Relaxed structures: amorphous SiO2/HfO2 with an oxide layer of 75% Ca and 25% Tm

Each slab has the added oxide between SiO2 below and HfO2 above. Learned potentials melted, quenched and relaxed it. DFT then relaxed only its middle, for up to 12 steps.

A slab (Ca6Hf24O105Si24Tm2), relaxed in r2SCAN:
161
Lattice="10.5 0 0 0 10.5 0 0 0 29" pbc="T T F"
O 9.89 1.242 5.342
O 2.17 0.05 5.383
O 4.675 0.869 5.408
O 7.197 1.579 5.585
O 4.207 8.718 5.744
O 5.341 3.475 5.863
Si 0.76 0.581 6.035
Si 3.661 10.243 6.013
Si 5.706 1.906 6.128
O 4.379 6.017 6.122
O 2.787 3.875 6.224
Si 8.631 1.666 6.335
Si 4.265 4.461 6.577
Si 4.683 7.5 6.735
O 0.191 9.733 6.742
O 8.65 3.185 6.924
O 0.354 4.46 6.893
O 1.183 1.843 6.96
O 6.298 7.531 6.996
Si 1.56 3.396 7.172
O 8.454 5.859 7.299
Si 9.352 4.511 7.528
O 8.646 0.603 7.578
O 3.704 10.429 7.638
O 5.608 1.663 7.745
Si 7.62 7.162 7.883
O 8.622 8.437 7.88
Si 9.533 9.768 7.884
O 3.813 7.754 8.09
O 4.452 4.374 8.201
Si 4.726 0.668 8.668
O 2.054 3.38 8.717
O 9.582 4.357 9.124
O 5.43 9.702 9.153
Si 3.206 4.36 9.298
O 6.966 7.06 9.33
Si 4.117 8.703 9.431
O 10.222 9.847 9.356
O 2.443 5.751 9.505
O 4.85 1.637 9.942
O 3.167 9.949 10.002
Ca 7.352 1.843 10.181
O 1.137 7.836 10.433
O 3.836 7.597 10.603
O 3.71 3.795 10.719
Si 9.248 4.666 10.726
Si 2.384 6.833 10.703
Si 0.256 9.181 10.768
O 8.743 6.201 10.922
Si 7.253 6.848 10.911
Si 4.231 2.364 11.25
O 8.051 3.672 11.175
O 7.655 0.227 11.389
O 6.101 5.829 11.353
O 0.159 4.557 11.497
O 1.203 10.2 11.589
Si 2.818 10.276 11.616
O 7.11 8.167 11.822
O 9.548 8.882 11.769
O 3.15 1.371 11.863
O 2.246 6.08 12.14
Si 8.075 9.448 12.22
O 5.455 2.582 12.263
O 3.638 9.399 12.643
Hf 6.324 4.447 12.675
Si 1.172 4.883 12.745
O 1.857 3.538 13.259
O 4.83 4.965 13.749
O 7.905 4.989 13.714
O 7.963 9.745 13.821
Ca 3.704 6.991 14
O 0.533 5.512 14.061
Ca 5.047 10.327 14.128
Ca 3.71 3.006 14.295
O 2.908 0.793 14.929
O 0.281 0.222 15.049
O 2.174 8.65 15.115
Ca 0.586 3.449 15.341
Si 7.767 5.329 15.281
O 5.348 1.644 15.425
O 4.987 8.42 15.371
Si 1.778 10.22 15.4
O 7.123 6.801 15.474
Hf 8.922 10.094 15.604
Ca 0.689 6.92 15.701
O 6.706 4.265 15.888
O 9.191 5.11 16.049
O 8.454 1.652 16.137
O 3.071 6.515 16.248
O 9.648 8.362 16.184
O 2.74 3.441 16.295
Si 6.266 7.92 16.265
Hf 6.632 2.449 16.575
O 7.231 9.162 16.609
Hf 3.387 8.457 17.046
O 2.106 10.158 17.026
Tm 3.441 1.445 17.185
Tm 3.633 4.912 17.534
O 5.453 7.283 17.589
O 5.079 3.109 17.84
O 10.462 3.248 17.78
O 4.641 10.098 17.761
O 9.415 10.308 17.761
O 0.069 6.617 17.905
Hf 9.263 5.01 18.109
Hf 9.095 1.664 18.248
Hf 9.091 8.331 18.197
O 7.83 3.558 18.446
O 7.929 6.486 18.432
O 7.05 1.275 18.493
O 2.549 7.752 18.654
O 2.405 2.028 18.879
O 2.153 4.958 19.085
O 7.347 8.803 19.296
Hf 5.823 10.21 19.333
Hf 6.268 7.026 19.52
Hf 1.151 3.2 19.592
Hf 6.128 3.155 19.55
Hf 1.178 6.764 19.609
O 5.369 5.071 19.734
O 10.216 8.275 19.843
O 10.084 1.758 19.919
O 10.184 5.006 19.928
O 5.036 1.512 19.98
O 4.92 8.466 19.954
O 3.076 3.268 21.517
O 8.327 3.262 21.514
O 3.069 6.778 21.521
O 8.321 6.772 21.514
O 3.067 10.275 21.518
O 8.317 10.273 21.512
O 0.354 3.27 21.706
O 5.604 3.27 21.706
O 0.347 6.772 21.713
O 5.596 6.773 21.715
O 0.345 10.273 21.712
O 5.595 10.271 21.714
Hf 4.482 1.522 22.001
Hf 9.733 1.522 21.998
Hf 4.487 5.019 22.002
Hf 9.738 5.018 21.997
Hf 4.48 8.524 22.007
Hf 9.732 8.523 21.999
Hf 1.82 3.27 23.1
Hf 7.071 3.267 23.097
Hf 1.818 6.772 23.103
Hf 7.071 6.77 23.099
Hf 1.816 10.273 23.103
Hf 7.068 10.271 23.099
O 0.668 1.525 23.527
O 3.111 1.522 23.475
O 5.921 1.523 23.527
O 8.361 1.517 23.472
O 0.674 5.019 23.526
O 3.115 5.021 23.471
O 5.926 5.018 23.527
O 8.365 5.016 23.465
O 0.669 8.522 23.526
O 3.109 8.527 23.479
O 5.921 8.521 23.529
O 8.361 8.522 23.469

A slab (Ca6Hf24O105Si24Tm2), relaxed in r2SCAN:
161
Lattice="10.5 0 0 0 10.5 0 0 0 29" pbc="T T F"
O 2.688 8.373 5.401
O 5.634 8.903 5.441
O 8.114 7.74 5.498
O 8.917 5.226 5.733
O 0.233 7.231 5.722
O 9.83 2.774 5.946
O 7.098 3.295 6.149
O 2.514 5.866 6.071
Si 4.132 8.754 6.103
O 1.936 1.716 6.221
Si 9.237 6.753 6.161
Si 1.753 7.309 6.248
Si 7.04 8.724 6.245
O 4.581 2.198 6.411
Si 8.638 3.799 6.447
O 4.945 4.82 6.391
O 7.721 10.191 6.464
O 3.812 10.216 6.711
O 10.269 0.332 6.817
Si 0.407 1.832 6.773
Si 5.612 3.394 6.815
Si 3.354 1.25 6.922
Si 3.883 5.871 6.966
O 4.424 7.41 6.991
Si 8.854 0.055 7.577
O 9.16 6.843 7.784
O 6.888 8.104 7.767
O 1.863 7.658 7.868
O 8.757 3.938 8.073
O 0.353 2.418 8.311
O 8.46 1.379 8.427
O 5.71 3.415 8.419
O 3.043 1.366 8.491
O 3.432 5.638 8.521
Si 8.254 7.881 8.638
O 9.001 9.326 8.621
Si 9.342 2.672 8.905
Si 2.546 6.866 9.146
O 3.567 7.905 9.88
Si 5.508 3.556 10.022
Si 3.156 1.457 10.088
O 8.081 7.256 10.116
O 1.399 6.57 10.266
O 4.268 2.563 10.422
O 9.617 2.794 10.467
O 6.89 2.854 10.64
O 1.732 1.893 10.709
O 5.365 5.011 10.652
O 3.494 10.488 10.707
Si 3.565 8.938 11.151
Si 0.367 2.324 11.4
Si 8.64 7.026 11.639
Si 1.046 7.347 11.666
O 10.028 7.939 11.728
O 7.442 0.524 11.924
O 9.247 5.529 11.996
O 2.152 8.502 11.967
Si 6.978 2.131 12.066
O 4.823 8.594 12.061
O 10.298 1.004 12.189
O 0.643 3.608 12.325
Tm 5.347 6.397 12.252
O 7.403 7.356 12.619
Si 8.832 0.767 12.839
O 5.581 2.414 12.805
O 1.129 6.192 12.848
Si 10.481 4.954 12.917
O 8.281 2.361 13.122
O 3.862 4.649 13.352
O 6.35 4.867 13.514
Si 5.158 3.756 13.659
Ca 6.515 9.271 13.848
O 8.848 10.219 14.013
O 4.739 7.23 14.415
O 10.199 4.702 14.463
Ca 2.767 6.131 14.724
O 4.952 0.374 14.912
O 5.171 3.125 15.172
Ca 3.196 9.566 15.217
Tm 6.336 6.12 15.315
Ca 8.947 2.843 15.45
Ca 10.296 9.587 15.636
Si 5.621 1.614 15.681
O 1.529 7.839 15.743
O 1.523 0.51 15.795
O 7.222 1.274 15.802
O 7.656 7.677 15.809
Ca 9.55 6.227 15.901
O 7.77 4.591 16.019
O 5.378 1.798 17.31
O 0.431 2.754 17.467
O 3.143 5.925 17.508
O 5.944 6.12 17.456
O 3.199 9.49 17.549
O 0.613 5.923 17.569
O 5.97 9.531 17.618
O 8.538 9.639 17.608
Hf 1.792 0.837 17.72
O 2.967 2.59 17.722
O 0.653 9.476 17.711
O 8.196 2.589 17.817
Hf 1.847 7.78 17.828
O 8.488 6.169 17.902
Hf 7.201 7.913 17.912
Hf 7.138 0.717 17.955
Hf 7.292 4.471 17.966
Hf 1.815 4.259 18.095
O 5.596 4.138 19.032
Hf 4.446 2.394 19.131
Hf 4.505 6.029 19.068
Hf 4.537 9.518 19.137
Hf 9.74 2.553 19.188
Hf 9.811 9.57 19.231
O 0.415 0.884 19.275
Hf 9.896 6.06 19.305
O 5.672 7.732 19.344
O 0.474 7.754 19.41
O 5.727 0.779 19.491
O 3.166 7.732 19.527
O 3.154 0.723 19.556
O 8.425 0.775 19.641
O 0.46 4.268 19.569
O 3.147 4.337 19.649
O 8.41 7.934 19.644
O 8.433 4.341 19.669
O 4.304 2.549 21.306
O 9.555 2.541 21.308
O 4.31 6.041 21.306
O 9.559 6.044 21.305
O 4.309 9.539 21.308
O 9.558 9.541 21.307
O 1.779 2.542 21.503
O 7.029 2.543 21.502
O 1.785 6.044 21.497
O 7.034 6.044 21.505
O 1.782 9.543 21.503
O 7.032 9.541 21.499
Hf 2.895 0.793 21.792
Hf 8.146 0.793 21.792
Hf 2.898 4.293 21.79
Hf 8.146 4.293 21.791
Hf 2.901 7.794 21.791
Hf 8.151 7.793 21.793
Hf 0.309 2.541 22.892
Hf 5.558 2.543 22.889
Hf 0.316 6.042 22.887
Hf 5.563 6.042 22.891
Hf 0.313 9.54 22.891
Hf 5.566 9.541 22.89
O 1.459 0.791 23.319
O 4.269 0.798 23.26
O 6.709 0.791 23.315
O 9.518 0.793 23.264
O 1.459 4.293 23.313
O 4.266 4.296 23.266
O 6.708 4.291 23.316
O 9.519 4.295 23.262
O 1.466 7.791 23.314
O 4.274 7.792 23.265
O 6.715 7.794 23.317
O 9.525 7.794 23.265

A slab (Ca6Hf24O105Si24Tm2), relaxed in r2SCAN:
161
Lattice="10.5 0 0 0 10.5 0 0 0 29" pbc="T T F"
O 8.064 9.692 5.316
O 6.904 7.275 5.558
O 8.141 2.042 5.758
O 1.685 6.778 5.828
O 9.667 7.594 5.832
O 1.143 9.414 5.822
O 4.306 6.373 5.954
Si 8.178 8.204 6.022
O 1.596 1.596 6.135
O 2.412 4.269 6.196
Si 8.206 0.493 6.311
Si 0.683 7.931 6.355
O 10.346 3.455 6.51
Si 2.838 5.842 6.481
Si 5.647 7.048 6.61
Si 0.858 0.258 6.703
O 9.749 0.4 6.826
Si 1.409 3.101 6.769
Si 8.802 3.103 6.834
O 8.108 4.556 7.009
O 5.395 8.51 7.339
O 6.993 0.261 7.406
O 7.948 8.412 7.642
O 6.148 6.028 7.758
O 0.767 7.976 7.986
O 2.857 6.079 8.075
Si 6.639 9.309 8.075
O 8.52 2.298 8.231
O 1.36 10.481 8.226
Si 7.375 5.182 8.327
O 1.627 2.932 8.355
O 4.98 2.279 8.506
Si 6.702 2.396 8.915
Si 3.417 2.813 9.068
Si 0.899 9.18 9.077
O 6.852 3.969 9.26
O 8.259 6.104 9.338
O 3.843 4.303 9.554
Si 3.368 5.855 9.564
O 6.24 9.111 9.645
O 9.896 9.491 9.633
O 4.425 7.022 9.943
O 6.815 1.456 10.209
O 1.897 8.826 10.233
O 3.01 1.919 10.343
O 2.258 5.918 10.75
Si 5.467 8.05 10.662
Si 8.055 6.449 10.911
Si 9.467 9.209 11.127
O 6.584 7.02 11.261
O 0.249 4.416 11.445
O 9.042 7.658 11.392
O 8.338 10.272 11.518
Si 7.692 1.27 11.572
O 8.797 2.473 11.563
O 8.269 5.105 11.784
Si 2.685 2.09 11.922
O 4.742 8.816 11.892
Si 1.676 4.998 11.976
Si 9.342 3.909 12.067
Ca 2.432 8.143 12.136
O 1.219 1.419 12.275
O 2.587 3.69 12.338
O 0.115 9.374 12.29
O 3.888 1.562 12.822
O 6.806 1.185 12.901
Si 0.665 0.186 13.195
O 1.768 6.029 13.206
Tm 5.197 10.356 13.411
O 9.568 3.784 13.661
O 1.995 9.992 13.803
O 9.935 0.427 14.193
Ca 9.117 8.554 14.209
O 9.687 6.466 14.286
O 6.786 9.165 14.474
Ca 4.087 2.773 14.819
Si 9.471 4.959 14.781
Ca 7.875 0.738 15.072
O 3.335 7.931 15.083
Ca 5.591 7.187 15.215
O 4.081 0.521 15.264
O 6.362 2.416 15.297
Tm 1.377 6.63 15.278
O 7.99 4.733 15.402
O 5.41 4.873 15.616
Hf 2.623 9.677 15.748
Si 6.7 3.885 15.848
O 0.213 4.762 15.809
O 0.559 8.505 15.752
O 4.02 3.321 17.409
O 9.295 10.244 17.439
O 1.418 10.375 17.416
Ca 5.173 1.257 17.495
O 6.735 3.654 17.468
O 1.371 6.548 17.499
O 6.521 6.794 17.537
O 3.828 9.659 17.453
O 9.271 3.014 17.554
O 4.051 6.715 17.607
O 9.36 6.654 17.555
O 6.52 9.915 17.594
O 1.277 3.063 17.702
Hf 10.428 8.408 17.781
Hf 10.479 4.809 17.912
Hf 10.483 1.412 18.023
Hf 5.119 4.987 17.959
Hf 5.233 8.371 18.189
Hf 2.725 3.086 19.079
Hf 7.876 3.103 19.144
Hf 2.603 6.643 19.138
Hf 7.915 6.651 19.078
Hf 2.643 10.141 19.144
Hf 7.849 10.194 19.091
O 3.711 1.32 19.181
O 8.974 8.448 19.249
O 8.98 4.873 19.313
O 3.72 4.905 19.408
O 1.204 8.425 19.407
O 9.066 1.376 19.451
O 6.559 1.475 19.463
O 1.223 1.309 19.614
O 1.207 4.954 19.556
O 6.434 4.959 19.571
O 3.77 8.378 19.601
O 6.536 8.378 19.678
O 2.376 3.158 21.241
O 7.631 3.155 21.249
O 7.631 6.648 21.246
O 2.38 6.654 21.241
O 2.376 10.151 21.24
O 7.625 10.157 21.248
O 5.101 3.154 21.434
O 10.352 3.158 21.445
O 5.104 6.654 21.442
O 10.352 6.658 21.438
O 5.1 10.157 21.443
O 10.346 10.154 21.432
Hf 0.961 1.404 21.721
Hf 6.216 1.406 21.732
Hf 0.967 4.908 21.726
Hf 6.218 4.903 21.729
Hf 0.965 8.408 21.722
Hf 6.214 8.405 21.729
Hf 3.628 3.154 22.825
Hf 8.88 3.155 22.835
Hf 3.628 6.653 22.828
Hf 8.881 6.654 22.83
Hf 3.625 10.154 22.827
Hf 8.879 10.154 22.829
O 2.329 1.404 23.193
O 7.582 1.409 23.208
O 10.024 1.4 23.249
O 2.33 4.91 23.203
O 4.772 4.9 23.248
O 7.582 4.904 23.207
O 2.333 8.406 23.198
O 7.585 8.404 23.199
O 4.77 1.409 23.253
O 10.026 4.91 23.254
O 4.774 8.404 23.253
O 10.027 8.407 23.25

A slab (Ca6Hf24O105Si24Tm2), relaxed in r2SCAN:
161
Lattice="10.5 0 0 0 10.5 0 0 0 29" pbc="T T F"
O 3.106 8.949 5.314
O 0.48 10.253 5.343
O 5.95 8.423 5.465
O 4.925 0.256 5.795
O 8.492 9.428 5.902
O 8.967 1.576 6.043
Si 4.584 9.181 5.992
Si 1.683 9.349 6.037
O 7.892 6.78 6.14
Si 9.61 0.079 6.221
Si 7.364 8.308 6.309
O 0.907 7.991 6.431
O 6.48 2.259 6.558
O 8.209 4.13 6.734
O 10.202 5.732 6.853
Si 5.309 1.259 6.999
Si 8.014 2.541 6.965
Si 8.597 5.654 7.084
O 2.145 10.183 7.349
O 3.987 2.076 7.367
Si 0.682 6.831 7.509
O 4.511 8.769 7.586
O 10.131 0.107 7.779
O 2.105 6.207 7.88
O 7.072 8.589 7.893
Si 1.116 0.447 8.342
O 5.833 0.377 8.261
O 1.533 2.036 8.327
O 8.243 2.182 8.537
Si 5.747 9.278 8.531
Si 3.064 2.583 8.565
O 3.358 4.165 8.633
O 8.265 6.064 8.634
O 0.012 7.313 8.914
Si 2.675 5.5 9.2
O 3.88 6.542 9.665
Si 9.133 6.938 9.664
O 6.158 2.709 9.921
O 1.191 10.492 9.877
Si 7.738 2.422 10.009
O 5.46 8.703 10.008
O 3.553 2.143 10.098
O 8.683 3.647 10.434
O 8.399 8.161 10.45
O 1.781 5.155 10.496
Si 4.612 7.494 10.726
Si 4.923 2.507 10.945
O 9.569 5.995 10.902
O 8.007 1.205 11.009
Si 0.814 10.279 11.423
Si 8.927 4.69 11.611
O 5.613 6.575 11.64
O 0.09 8.838 11.583
O 4.86 3.991 11.655
O 3.544 8.182 11.722
Si 9.012 8.501 11.935
O 10.37 0.99 12.012
O 5.202 1.309 11.975
Ca 1.556 3.221 12.209
O 7.433 4.843 12.305
Ca 1.129 6.437 12.338
O 2.126 10.275 12.31
Si 8.745 0.939 12.428
Si 5.81 5.135 12.357
O 10 4.262 12.698
O 8.371 9.838 12.656
Si 3.024 9.088 13.006
O 9.013 7.434 13.094
Si 4.614 1.113 13.525
O 3.4 2.227 13.516
O 8.322 1.882 13.632
O 2.149 4.814 13.657
O 4.184 10.013 13.683
O 5.421 5.077 13.92
O 2.216 8.032 13.888
Ca 8.367 4.093 14.43
O 5.755 1.458 14.588
Hf 3.688 4.05 14.61
Tm 8.462 8.642 14.904
O 9.216 0.009 15.309
O 7.725 6.402 15.418
Hf 7.548 1.074 15.605
Ca 1.667 6.531 15.696
Ca 5.453 6.826 15.793
O 6.769 9.597 15.849
O 10.014 4.931 15.866
O 3.635 5.577 15.935
O 10.045 7.519 15.943
Si 9.11 6.228 16.23
O 3.442 3.056 16.279
O 7.543 3.157 16.293
O 2.031 7.87 17.524
Ca 0.023 9.281 17.487
O 7.979 0.716 17.597
O 5.426 5.527 17.692
O 5.106 8.131 17.657
O 1.884 0.045 17.75
Hf 3.63 4.282 17.806
O 1.727 5.169 17.845
O 8.65 5.782 17.766
O 8.412 8.419 17.771
O 4.958 0.189 17.865
Hf 7.01 4.213 17.984
Hf 6.74 9.499 18.01
Tm 10.309 4.214 18.054
Hf 3.393 9.251 18.186
O 0.082 2.201 18.404
O 5.483 3.103 18.464
O 3.089 2.604 19.047
O 8.392 3.301 19.055
Hf 1.599 1.251 19.268
Hf 8.762 1.394 19.316
Hf 1.676 6.708 19.293
O 10.494 7.863 19.321
Hf 4.894 1.46 19.364
Hf 5.205 6.798 19.373
Hf 8.633 7.104 19.406
O 6.791 8.116 19.64
O 3.545 5.406 19.721
O 3.41 7.94 19.688
O 10.33 0.16 19.825
O 6.844 0.41 19.775
O 10.432 5.389 19.827
O 6.93 5.512 19.783
O 3.359 0.106 19.86
O 1.64 1.364 21.461
O 5.141 1.364 21.465
O 8.642 1.365 21.464
O 1.642 6.616 21.47
O 5.141 6.612 21.468
O 8.645 6.616 21.467
O 1.645 4.088 21.66
O 5.144 4.085 21.661
O 8.645 4.089 21.665
O 1.645 9.337 21.663
O 5.145 9.335 21.659
O 8.643 9.337 21.661
Hf 3.395 5.202 21.95
Hf 6.894 5.2 21.949
Hf 3.395 10.45 21.945
Hf 6.895 10.451 21.948
Hf 10.393 10.451 21.946
Hf 10.394 5.204 21.952
Hf 1.644 2.613 23.047
Hf 5.143 2.613 23.051
Hf 8.644 2.613 23.05
Hf 1.643 7.866 23.055
Hf 5.144 7.864 23.051
Hf 8.643 7.865 23.052
O 3.393 1.318 23.415
O 6.894 1.317 23.422
O 10.393 1.318 23.418
O 3.395 6.568 23.423
O 6.894 6.569 23.421
O 10.393 6.57 23.426
O 3.394 3.759 23.475
O 6.892 3.759 23.476
O 10.396 3.759 23.474
O 3.395 9.011 23.475
O 6.892 9.01 23.476
O 10.393 9.012 23.474

A slab (Ca6Hf24O105Si24Tm2), relaxed in r2SCAN:
161
Lattice="10.5 0 0 0 10.5 0 0 0 29" pbc="T T F"
O 5.563 3.87 5.304
O 8.309 4.967 5.318
O 2.836 3.386 5.538
O 0.028 6.51 5.577
O 0.514 9.245 5.693
O 0.252 3.848 5.801
O 1.137 1.319 5.996
Si 7.028 4.199 6.006
Si 9.777 5.136 6.04
O 6.629 0.207 6.198
O 9.182 0.542 6.217
O 7.637 2.713 6.214
Si 4.324 3.213 6.18
O 4.456 1.588 6.309
Si 1.472 2.885 6.274
Si 0.607 7.782 6.407
O 4.326 9.26 6.357
Si 0.201 0.11 6.529
Si 7.81 1.194 6.714
O 2.194 7.564 6.726
Si 5.103 0.162 6.75
O 6.644 5.121 7.301
Si 3.623 8.075 7.296
O 4.559 6.758 7.51
O 4.365 4.037 7.602
O 9.522 5.233 7.627
O 10.154 7.907 7.731
O 1.792 2.909 7.866
Si 5.218 5.362 8.069
O 0.399 10.289 8.15
O 7.838 1.337 8.315
O 5.194 0.178 8.358
O 3.38 8.829 8.722
Si 10.381 8.952 8.963
Si 9.516 4.971 9.208
O 10.126 1.987 9.343
Si 0.993 2.856 9.287
O 8.36 3.82 9.433
Si 8.507 2.192 9.517
Si 4.407 9.827 9.479
O 0.519 4.379 9.664
O 5.26 5.429 9.67
O 1.045 8.397 10.006
O 9.259 6.152 10.219
O 9.472 9.504 10.234
O 5.491 9.035 10.336
O 3.532 0.305 10.391
O 1.952 2.354 10.475
O 7.817 1.781 10.921
Si 0.327 9.249 11.207
Si 2.41 1.021 11.259
Si 4.832 5.436 11.268
O 1.161 0.055 11.583
O 3.551 4.572 11.67
O 4.574 6.999 11.716
O 7.173 7.578 11.737
Si 5.684 8.196 11.716
Tm 8.053 5.635 11.884
Ca 1.451 5.121 11.972
O 6.07 4.799 12.103
Si 8.3 2.118 12.477
O 8.858 3.635 12.511
O 10.396 8.387 12.462
O 3.082 1.394 12.682
Ca 8.048 9.372 12.888
O 9.067 0.831 12.989
O 5.669 9.232 12.952
Ca 4.773 3.216 13.288
O 1.079 3.617 13.454
O 9.322 6.316 13.511
O 6.979 2.23 13.582
Si 10.47 7.424 13.812
O 1.355 6.664 14.02
Si 3.105 0.654 14.18
O 3.065 9.594 14.422
Ca 9.489 4.273 14.645
O 4.59 1.1 14.689
Si 1.826 3.208 14.793
O 10.013 8.552 14.905
Tm 5.221 9.447 15.033
O 2.062 1.578 15.05
O 3.283 3.899 15.05
Si 7.269 1.811 15.164
O 7.139 8.197 15.169
O 7.309 0.186 15.287
O 8.566 2.514 15.839
O 7.588 5.109 15.879
Ca 2.677 6.375 15.876
O 0.753 3.623 15.961
O 6.168 2.554 16.142
Hf 8.643 9.261 16.08
O 4.7 7.51 16.177
Hf 6.691 6.768 16.521
Ca 4.084 2.103 16.672
O 8.499 7.676 17.296
Hf 7.438 3.611 17.37
O 5.203 10.171 17.425
O 2.02 5.179 17.788
O 9.223 10.134 17.8
Hf 0.756 3.626 17.938
O 9.302 4.356 17.903
O 6.032 5.052 17.852
O 2.379 7.771 17.944
O 2.381 2.43 18.064
Hf 4.216 8.429 18.229
O 6.093 7.661 18.314
O 7.535 1.784 18.709
Hf 5.918 0.376 19.207
O 4.716 1.908 19.15
Hf 9.156 8.474 19.155
O 0.171 2.17 19.258
O 0.072 7.039 19.315
Hf 2.1 6.303 19.377
Hf 9.277 0.896 19.473
Hf 9.252 5.459 19.606
Hf 6.005 6.083 19.57
O 4.077 6.848 19.619
O 7.908 6.982 19.8
Hf 2.999 2.377 19.867
O 4.316 9.689 19.874
O 3.702 4.203 20.042
O 7.474 4.501 20
O 0.641 4.628 19.962
O 0.035 9.765 19.974
O 7.632 9.824 19.957
O 2.261 0.563 21.612
O 5.765 0.56 21.611
O 9.264 0.564 21.612
O 2.27 5.813 21.625
O 5.769 5.812 21.625
O 9.271 5.817 21.631
O 2.265 3.286 21.816
O 5.768 3.285 21.814
O 9.267 3.29 21.82
O 2.269 8.533 21.809
O 5.767 8.531 21.809
O 9.268 8.536 21.817
Hf 0.518 4.404 22.113
Hf 4.017 4.401 22.105
Hf 7.517 4.404 22.11
Hf 4.018 9.65 22.091
Hf 7.516 9.649 22.095
Hf 0.519 9.652 22.093
Hf 2.264 1.811 23.2
Hf 5.765 1.811 23.198
Hf 9.264 1.811 23.201
Hf 2.271 7.067 23.207
Hf 5.768 7.065 23.208
Hf 9.27 7.068 23.213
O 0.512 0.516 23.569
O 4.016 0.518 23.563
O 7.514 0.517 23.568
O 0.515 2.958 23.634
O 4.015 2.959 23.629
O 7.514 2.958 23.633
O 0.525 5.771 23.588
O 4.021 5.77 23.58
O 7.518 5.77 23.585
O 0.522 8.214 23.627
O 4.019 8.215 23.628
O 7.516 8.213 23.629

A slab (Ca6Hf24O105Si24Tm2), relaxed in r2SCAN:
161
Lattice="10.5 0 0 0 10.5 0 0 0 29" pbc="T T F"
O 4.651 5.591 5.44
O 7.371 4.934 5.468
O 1.428 1.684 5.715
O 9.384 2.866 5.71
O 2.756 3.813 5.676
O 6.246 7.569 5.655
O 9.777 0.232 5.979
Si 6.162 5.963 5.957
O 4.251 1.66 6.142
Si 10.389 1.69 6.284
O 6.855 2.518 6.32
Si 8.045 3.649 6.296
Si 3.29 5.213 6.259
O 2.093 6.323 6.271
O 6.211 10.37 6.281
Si 2.782 2.344 6.364
O 8.3 8.687 6.428
O 0.492 8.458 6.618
Si 6.706 8.83 6.601
Si 5.757 1.38 6.755
Si 9.676 9.382 6.863
Si 1.117 7.121 7.309
O 6.214 5.723 7.562
O 8.59 4.231 7.736
O 3.717 4.89 7.789
O 10.267 6.33 7.795
O 10.495 1.789 7.915
O 2.528 2.356 7.983
O 6.161 8.542 8.098
O 5.701 1.542 8.368
O 9.468 9.701 8.434
O 0.676 4.146 8.6
Si 9.78 4.975 8.562
Si 5.046 5.304 8.594
O 2.06 7.514 8.581
Si 1.121 2.605 8.757
O 4.581 6.781 9.307
O 5.466 4.118 9.509
Si 5.874 2.545 9.624
Si 5.846 7.999 9.605
O 7.452 2.556 9.853
Si 2.901 7.037 9.865
Si 9.751 9.854 10.037
O 9.319 5.253 10.062
O 1.471 2.272 10.286
O 6.845 7.014 10.401
O 0.74 10.341 10.409
O 8.716 0.449 10.579
O 5.344 9.152 10.561
O 2.467 5.767 10.69
O 3.1 8.301 10.799
O 3.212 0.279 10.899
O 5.033 2.139 10.914
O 9.517 8.492 10.879
Si 8.215 1.863 11.101
Si 1.746 0.868 11.171
O 9.382 2.938 11.387
Si 9.085 4.546 11.512
Si 4.094 9.607 11.623
O 7.561 4.937 11.92
Ca 1.687 3.875 12.017
Si 6.931 6.459 11.992
O 7.199 1.767 12.333
Si 5.572 1.691 12.393
O 5.239 0.113 12.525
Si 9.39 8.291 12.51
O 10.214 4.948 12.555
Ca 2.387 7.255 12.62
O 1.611 1.373 12.672
O 8.081 7.336 12.743
O 5.561 6.516 12.802
O 3.564 9.046 13.097
O 0.212 7.662 13.172
O 8.976 9.697 13.185
O 4.998 2.651 13.532
O 2.335 5.295 13.67
Ca 4.517 4.831 14.063
Tm 0.412 5.755 14.409
Ca 5.684 9.201 14.418
Ca 2.372 0.087 14.537
O 8.957 1.514 14.451
Si 9.004 10.437 14.651
O 10.461 10.029 15.323
O 4.437 0.145 15.483
O 7.673 9.927 15.495
Ca 5.477 2.238 15.764
O 0.163 4.241 15.848
Tm 9.159 2.743 16.09
O 4.228 4.104 16.123
O 0.384 6.91 16.184
O 7.317 3.715 16.355
O 2.475 9.051 16.413
Hf 0.526 8.739 16.777
O 5.773 8.72 17.307
Hf 3.988 10.034 17.379
O 2.603 1.01 17.501
O 8.774 1.116 17.488
O 5.79 0.872 17.622
O 9.108 8.804 17.595
Hf 0.453 5.16 17.656
O 2.331 6.198 17.667
Hf 7.444 9.931 17.692
O 5.71 5.816 17.825
O 9.026 6.102 17.751
Hf 3.799 4.782 17.881
Hf 7.504 4.795 18.057
O 9.553 3.648 18.21
O 1.873 3.774 18.297
O 0.715 8.498 18.82
O 4.262 3.2 18.992
O 3.857 8.556 18.977
Hf 2.339 1.998 19.143
Hf 5.656 7.433 19.104
Hf 9.134 7.486 19.212
Hf 5.714 1.884 19.346
Hf 9.095 1.995 19.251
O 7.244 3.237 19.276
Hf 2.284 7.35 19.325
O 7.351 8.576 19.323
O 0.466 1.245 19.645
O 7.486 0.689 19.714
O 0.427 6.079 19.667
O 3.972 6.063 19.743
O 3.985 0.753 19.756
O 7.47 6.108 19.752
O 2.213 1.998 21.384
O 5.707 1.997 21.378
O 9.216 2 21.377
O 2.213 7.247 21.381
O 5.71 7.248 21.381
O 9.214 7.251 21.378
O 2.211 4.725 21.574
O 5.708 4.726 21.57
O 9.21 4.728 21.571
O 2.213 9.974 21.572
O 5.709 9.976 21.576
O 9.213 9.98 21.573
Hf 0.464 0.596 21.865
Hf 3.961 0.594 21.87
Hf 7.461 0.593 21.863
Hf 0.46 5.845 21.864
Hf 3.959 5.846 21.866
Hf 7.46 5.845 21.864
Hf 2.21 3.261 22.966
Hf 5.709 3.26 22.959
Hf 9.21 3.259 22.959
Hf 2.211 8.51 22.964
Hf 5.71 8.509 22.965
Hf 9.212 8.512 22.961
O 0.461 1.97 23.336
O 3.962 1.971 23.338
O 7.462 1.97 23.329
O 0.461 7.222 23.332
O 3.96 7.22 23.336
O 7.462 7.22 23.333
O 0.458 4.411 23.39
O 3.961 4.412 23.392
O 7.458 4.41 23.386
O 0.461 9.663 23.39
O 3.959 9.661 23.396
O 7.461 9.661 23.389
